Relaxed structures: Pbcn CaB2O4(001) on F-43m BAs(110)

2 cells of CaB2O4(001) on 6 of BAs(110), with [010] along [1-1-1]; the film is strained by +0.8% and −3.2% in the plane and +0.5% along its normal. The learned potential PET-MAD placed the film on the substrate, for up to three pairs of terminations. DFT then relaxed up to 6 Å on each side of the interface, with the rest of the substrate held and the rest of the film rigid, and the same atoms of each slab alone.

The interface (84 As, 132 B, 24 Ca and 96 O atoms), relaxed in r2SCAN+rVV10:
336
Lattice="6.7606 4.7805 0 -6.7606 9.5609 0 0 0 56" pbc="T T F"
As -0.004 1.116 7.361
As -3.384 5.897 7.361
As -0.004 5.897 7.361
As 3.377 5.897 7.361
As -3.384 10.677 7.361
As -0.004 10.677 7.361
B 1.687 2.119 7.888
B -1.693 6.899 7.888
B 1.687 6.899 7.888
B 5.068 6.899 7.888
B -1.693 11.68 7.888
B 1.687 11.68 7.888
As -1.69 3.611 9.203
As 1.69 3.611 9.203
As 5.07 3.611 9.203
B -0.001 4.776 9.187
B 3.379 4.776 9.187
As -5.071 8.392 9.203
As -1.69 8.392 9.203
As 1.69 8.392 9.203
B -3.381 9.556 9.187
B -0.001 9.556 9.187
B 3.379 9.556 9.187
B -0.001 14.337 9.187
As 0.003 1.188 10.889
B 1.693 2.383 10.905
As -3.378 5.969 10.889
As 0.003 5.969 10.889
As 3.383 5.969 10.889
B -1.688 7.164 10.905
B 1.693 7.164 10.905
B 5.073 7.164 10.905
As -3.378 10.749 10.889
As 0.003 10.749 10.889
B -1.688 11.944 10.905
B 1.693 11.944 10.905
B 0 0 12.581
As -1.69 3.585 12.581
As 1.69 3.585 12.581
As 5.07 3.585 12.581
B -3.38 4.78 12.581
B 0 4.781 12.581
B 3.38 4.78 12.581
As -5.07 8.366 12.581
As -1.69 8.366 12.581
As 1.69 8.366 12.581
B -3.38 9.561 12.581
B 0 9.561 12.581
As 0 1.195 14.271
B -1.69 2.39 14.271
B 1.69 2.39 14.271
As -3.38 5.976 14.271
As 0 5.976 14.271
As 3.38 5.976 14.271
B -5.07 7.171 14.271
B -1.69 7.171 14.271
B 1.69 7.171 14.271
As -3.38 10.756 14.271
As 0 10.756 14.271
B -1.69 11.951 14.271
B 0 0 15.961
As -1.69 3.585 15.961
As 1.69 3.585 15.961
As 5.07 3.585 15.961
B -3.38 4.78 15.961
B 0 4.781 15.961
B 3.38 4.78 15.961
As -5.07 8.366 15.961
As -1.69 8.366 15.961
As 1.69 8.366 15.961
B -3.38 9.561 15.961
B 0 9.561 15.961
As 0 1.195 17.651
B -1.69 2.39 17.651
B 1.69 2.39 17.651
As -3.38 5.976 17.651
As 0 5.976 17.651
As 3.38 5.976 17.651
B -5.07 7.171 17.651
B -1.69 7.171 17.651
B 1.69 7.171 17.651
As -3.38 10.756 17.651
As 0 10.756 17.651
B -1.69 11.951 17.651
B 0 0 19.341
As -1.69 3.585 19.341
As 1.69 3.585 19.341
As 5.07 3.585 19.341
B -3.38 4.78 19.341
B 0 4.781 19.341
B 3.38 4.78 19.341
As -5.07 8.366 19.341
As -1.69 8.366 19.341
As 1.69 8.366 19.341
B -3.38 9.561 19.341
B 0 9.561 19.341
As 0 1.195 21.032
B -1.69 2.39 21.032
B 1.69 2.39 21.032
As -3.38 5.976 21.032
As 0 5.976 21.032
As 3.38 5.976 21.032
B -5.07 7.171 21.032
B -1.69 7.171 21.032
B 1.69 7.171 21.032
As -3.38 10.756 21.032
As 0 10.756 21.032
B -1.69 11.951 21.032
B 0 0 22.722
As -1.69 3.585 22.722
As 1.69 3.585 22.722
As 5.07 3.585 22.722
B -3.38 4.78 22.722
B 0 4.781 22.722
B 3.38 4.78 22.722
As -5.07 8.366 22.722
As -1.69 8.366 22.722
As 1.69 8.366 22.722
B -3.38 9.561 22.722
B 0 9.561 22.722
As 0 1.195 24.412
B -1.69 2.39 24.412
B 1.69 2.39 24.412
As -3.38 5.976 24.412
As 0 5.976 24.412
As 3.38 5.976 24.412
B -5.07 7.171 24.412
B -1.69 7.171 24.412
B 1.69 7.171 24.412
As -3.38 10.756 24.412
As 0 10.756 24.412
B -1.69 11.951 24.412
As -1.693 3.59 26.089
As 1.69 3.593 26.106
B -0.003 4.777 26.096
B 3.398 4.758 26.08
As -5.076 8.35 26.122
As -1.691 8.369 26.085
As 1.679 8.36 26.082
B 3.362 9.538 26.069
B -6.754 9.552 26.091
B -3.385 9.552 26.096
B -0.006 9.564 26.147
As -1.676 13.13 26.118
B -1.697 7.118 27.694
B 1.694 7.128 27.707
As -0.002 1.261 27.771
B -1.685 2.423 27.782
B 1.693 2.437 27.817
As -3.386 5.972 27.769
As 0.006 5.963 27.78
As 3.398 5.993 27.757
As -3.398 10.812 27.8
B -1.673 11.938 27.825
B 1.665 11.912 27.814
As -0.012 10.713 27.938
B 3.378 4.534 29.132
B 3.407 9.245 29.089
B -3.433 9.289 29.073
B -0.038 14.118 29.084
As -1.789 8.227 29.421
B 0.032 4.859 29.532
As 1.737 8.189 29.456
As -1.632 3.529 29.567
As 1.689 3.554 29.643
As -5.135 8.337 29.611
B -0.018 9.354 29.585
As -1.691 13.107 29.656
O 0.11 5.738 30.744
O 0.016 9.665 31.119
B -0.884 6.311 31.472
B 0.217 8.464 31.801
O -1.912 5.518 31.925
O -0.831 7.588 32.009
B -3.191 6.055 32.089
O -3.571 7.297 32.191
O 2.555 9.905 32.156
O 3.576 7.698 32.278
B 2.582 8.538 32.251
O 1.295 8.049 32.514
Ca 0.856 11.652 32.468
Ca -1.009 3.167 32.574
Ca 2.564 5.695 32.637
Ca -2.68 9.248 32.602
O 0.79 1.55 32.843
O -3.696 11.518 32.756
B 1.803 2.51 32.947
O 4.235 3.891 33.14
B -2.461 12.072 33.07
O -0.216 13.799 33.135
B -5.815 9.79 33.236
O 1.418 3.754 33.262
B 5.286 4.768 33.335
O -1.429 11.258 33.307
O 4.969 6.008 33.66
O -4.728 9.182 33.659
O 1.312 10.771 34.615
O -1.529 4.064 34.651
O 1.871 6.439 34.717
O -2.017 8.421 34.664
B -1.898 5.321 34.865
B -0.979 7.631 34.906
B 1.489 7.697 34.941
B 2.375 10.018 34.885
O -3.157 5.878 35.025
O -0.885 6.254 34.987
O 2.49 8.652 35.087
O 0.238 8.241 35.164
Ca 0.861 4.49 35.591
Ca 4.256 6.921 35.645
Ca -4.198 8.11 35.616
Ca -0.821 10.499 35.591
O 1.929 2.265 36.038
O -2.559 12.237 36.09
B -3.57 11.294 36.254
B 0.723 1.647 36.36
B 4.083 4.03 36.362
O 5.302 4.693 36.368
O -5.936 9.832 36.382
B -0.201 13.685 36.462
O -0.321 2.435 36.576
O 2.997 4.754 36.579
O -3.204 10.059 36.556
O 0.15 12.412 36.58
O 0.297 5.359 37.709
O -3.615 7.278 37.708
O 3.678 7.75 37.709
O -0.235 9.668 37.708
B -3.246 6.027 37.921
B -0.77 6.113 37.918
B 0.134 8.417 37.921
B 2.611 8.503 37.918
O -1.992 5.47 38.061
O -0.88 7.483 38.058
O 1.389 7.86 38.061
O 2.501 9.873 38.058
Ca -0.931 3.244 38.68
Ca 2.449 5.634 38.68
Ca -2.626 9.217 38.672
Ca 0.755 11.607 38.672
O 0.807 1.502 39.29
O 4.187 3.892 39.29
O -3.686 11.446 39.292
O -0.306 13.836 39.292
B 1.819 2.441 39.431
B 5.199 4.831 39.431
B -5.842 9.694 39.432
B -2.462 12.084 39.432
O 1.46 3.696 39.643
O 4.84 6.086 39.643
O -4.776 8.94 39.64
O -1.395 11.33 39.64
O -1.52 4.07 40.78
O 1.86 6.46 40.78
O -2.052 8.383 40.775
O 1.328 10.773 40.775
B -1.889 5.322 40.989
B -0.988 7.625 40.983
B 1.491 7.712 40.989
B 2.393 10.015 40.983
O -3.146 5.876 41.125
O -0.873 6.255 41.126
O 0.235 8.266 41.125
O 2.508 8.645 41.126
Ca 0.871 4.521 41.745
Ca 4.251 6.912 41.745
Ca -4.203 8.104 41.742
Ca -0.822 10.494 41.742
O 1.928 2.289 42.36
O 5.308 4.679 42.36
O -5.94 9.845 42.358
O -2.559 12.236 42.358
B 0.703 1.653 42.501
B 4.083 4.043 42.501
B -3.575 11.299 42.496
B -0.195 13.689 42.496
O -0.36 2.411 42.71
O 3.021 4.802 42.71
O -3.215 10.043 42.706
O 0.165 12.433 42.706
O 0.297 5.359 43.845
O -3.615 7.278 43.843
O 3.678 7.75 43.845
O -0.235 9.668 43.843
B -3.253 6.016 44.007
B -0.78 6.109 44.008
B 0.127 8.406 44.007
B 2.6 8.499 44.008
O -1.996 5.457 44.104
O -0.892 7.477 44.127
O 1.384 7.847 44.104
O 2.489 9.867 44.127
Ca -0.945 3.279 44.815
Ca 2.435 5.67 44.815
Ca -2.6 9.198 44.81
Ca 0.78 11.588 44.81
O 0.807 1.508 45.41
O 4.187 3.898 45.41
O -3.685 11.445 45.411
O -0.304 13.835 45.411
B 1.821 2.442 45.549
B 5.201 4.832 45.549
B -5.847 9.7 45.548
B -2.467 12.09 45.548
O 1.459 3.7 45.763
O 4.839 6.09 45.763
O -4.781 8.94 45.758
O -1.4 11.33 45.758
O -1.626 4.159 46.855
O 1.754 6.55 46.855
O -2.003 8.275 46.861
O 1.377 10.665 46.861
B -1.924 5.355 47.332
B -0.974 7.596 47.334
B 1.456 7.745 47.332
B 2.407 9.986 47.334
O -3.175 5.888 47.626
O -0.888 6.238 47.629
O 0.206 8.278 47.626
O 2.493 8.628 47.629
Ca 0.967 4.492 47.841
Ca 4.347 6.882 47.841
Ca -4.204 8.22 47.839
Ca -0.824 10.61 47.839
B 0.772 1.74 48.621
O 2.015 2.364 48.593
O -0.287 2.531 48.619
B 4.152 4.13 48.621
O 5.396 4.754 48.593
O 3.093 4.921 48.619
O -5.864 9.92 48.562
O -3.093 10.084 48.623
B -3.485 11.345 48.621
O -2.484 12.311 48.562
O 0.287 12.474 48.623
B -0.105 13.736 48.621

The strained slab of Pbcn CaB2O4(001) alone (48 B, 24 Ca and 96 O atoms), relaxed in r2SCAN+rVV10:
168
Lattice="6.7606 4.7805 0 -6.7606 9.5609 0 0 0 30.24" pbc="T T F"
O 0.211 5.231 6.714
B -3.353 5.976 6.717
B -0.848 6.02 6.722
O -3.741 7.239 6.71
O 3.593 7.623 6.705
B 0.028 8.365 6.718
B 2.532 8.411 6.713
O -0.361 9.628 6.709
O -2.093 5.395 6.767
O -0.976 7.401 6.763
O 1.289 7.785 6.76
O 2.404 9.792 6.751
Ca -1.048 3.267 7.491
Ca 2.336 5.658 7.491
Ca -2.633 9.098 7.49
Ca 0.747 11.488 7.488
O 0.821 1.533 7.696
O 4.204 3.92 7.677
O -3.649 11.439 7.682
O -0.267 13.83 7.689
B 1.864 2.412 7.995
B 5.242 4.801 7.989
B -5.852 9.737 7.996
B -2.471 12.125 7.986
O 1.577 3.604 8.488
O 4.947 5.991 8.482
O -4.824 9.065 8.484
O -1.446 11.454 8.48
O -1.542 4.052 9.564
O 1.838 6.442 9.564
O -2.059 8.368 9.564
O 1.321 10.758 9.561
B -1.9 5.309 9.792
B -0.993 7.612 9.792
B 1.48 7.699 9.791
B 2.387 10.002 9.79
O -3.157 5.869 9.934
O -0.885 6.241 9.939
O 0.224 8.259 9.934
O 2.495 8.632 9.937
Ca 0.875 4.476 10.534
Ca 4.255 6.865 10.534
Ca -4.236 8.116 10.532
Ca -0.857 10.506 10.53
O 1.933 2.301 11.246
O 5.314 4.69 11.241
O -5.934 9.84 11.242
O -2.554 12.23 11.24
B 0.712 1.652 11.343
B 4.093 4.043 11.341
B -3.571 11.295 11.341
B -0.191 13.685 11.339
O -0.361 2.416 11.489
O 3.021 4.807 11.489
O -3.208 10.029 11.486
O 0.172 12.419 11.485
O 0.287 5.346 12.627
O -3.626 7.265 12.625
O 3.667 7.736 12.627
O -0.245 9.655 12.625
B -3.257 6.014 12.838
B -0.781 6.099 12.836
B 0.123 8.404 12.838
B 2.6 8.489 12.836
O -2.003 5.456 12.979
O -0.89 7.469 12.975
O 1.378 7.847 12.979
O 2.49 9.86 12.975
Ca -0.942 3.23 13.597
Ca 2.438 5.621 13.597
Ca -2.636 9.204 13.589
Ca 0.744 11.594 13.589
O 0.796 1.488 14.207
O 4.176 3.879 14.207
O -3.697 11.432 14.209
O -0.317 13.822 14.209
B 1.808 2.427 14.348
B 5.188 4.817 14.348
B -5.853 9.68 14.349
B -2.473 12.071 14.349
O 1.449 3.683 14.561
O 4.829 6.073 14.561
O -4.787 8.927 14.558
O -1.406 11.317 14.558
O -1.531 4.057 15.698
O 1.849 6.447 15.698
O -2.063 8.369 15.693
O 1.317 10.759 15.693
B -1.9 5.308 15.906
B -0.998 7.611 15.901
B 1.48 7.699 15.906
B 2.382 10.002 15.901
O -3.157 5.862 16.043
O -0.884 6.242 16.044
O 0.224 8.253 16.043
O 2.497 8.632 16.044
Ca 0.86 4.508 16.663
Ca 4.24 6.898 16.663
Ca -4.213 8.09 16.659
Ca -0.833 10.481 16.659
O 1.917 2.276 17.277
O 5.297 4.666 17.277
O -5.951 9.832 17.276
O -2.57 12.222 17.276
B 0.692 1.64 17.418
B 4.072 4.03 17.418
B -3.586 11.286 17.413
B -0.205 13.676 17.413
O -0.371 2.398 17.628
O 3.01 4.788 17.628
O -3.226 10.03 17.623
O 0.155 12.42 17.623
O 0.287 5.346 18.762
O -3.626 7.265 18.761
O 3.667 7.736 18.762
O -0.245 9.655 18.761
B -3.264 6.003 18.925
B -0.791 6.096 18.926
B 0.116 8.393 18.925
B 2.589 8.486 18.926
O -2.007 5.443 19.021
O -0.903 7.464 19.045
O 1.373 7.833 19.021
O 2.478 9.854 19.045
Ca -0.956 3.266 19.732
Ca 2.424 5.656 19.732
Ca -2.611 9.184 19.727
Ca 0.769 11.574 19.727
O 0.796 1.495 20.327
O 4.176 3.885 20.327
O -3.695 11.431 20.328
O -0.315 13.822 20.328
B 1.81 2.428 20.467
B 5.19 4.818 20.467
B -5.858 9.686 20.465
B -2.477 12.077 20.465
O 1.448 3.686 20.68
O 4.828 6.077 20.68
O -4.791 8.926 20.675
O -1.411 11.317 20.675
O -1.637 4.146 21.772
O 1.744 6.536 21.772
O -2.014 8.262 21.778
O 1.366 10.652 21.778
B -1.935 5.341 22.249
B 1.445 7.732 22.249
B -0.985 7.582 22.251
B 2.396 9.972 22.251
O -3.186 5.874 22.543
O -0.899 6.224 22.546
O 0.195 8.265 22.543
O 2.482 8.615 22.546
Ca 0.956 4.479 22.758
Ca 4.337 6.869 22.758
Ca -4.215 8.207 22.756
Ca -0.835 10.597 22.756
B 0.761 1.727 23.539
O 2.004 2.35 23.51
O -0.298 2.517 23.537
B 4.141 4.117 23.539
O 5.385 4.74 23.51
O 3.082 4.907 23.537
O -5.875 9.907 23.48
O -3.104 10.07 23.54
B -3.496 11.332 23.539
O -2.495 12.297 23.48
O 0.276 12.46 23.54
B -0.115 13.722 23.539
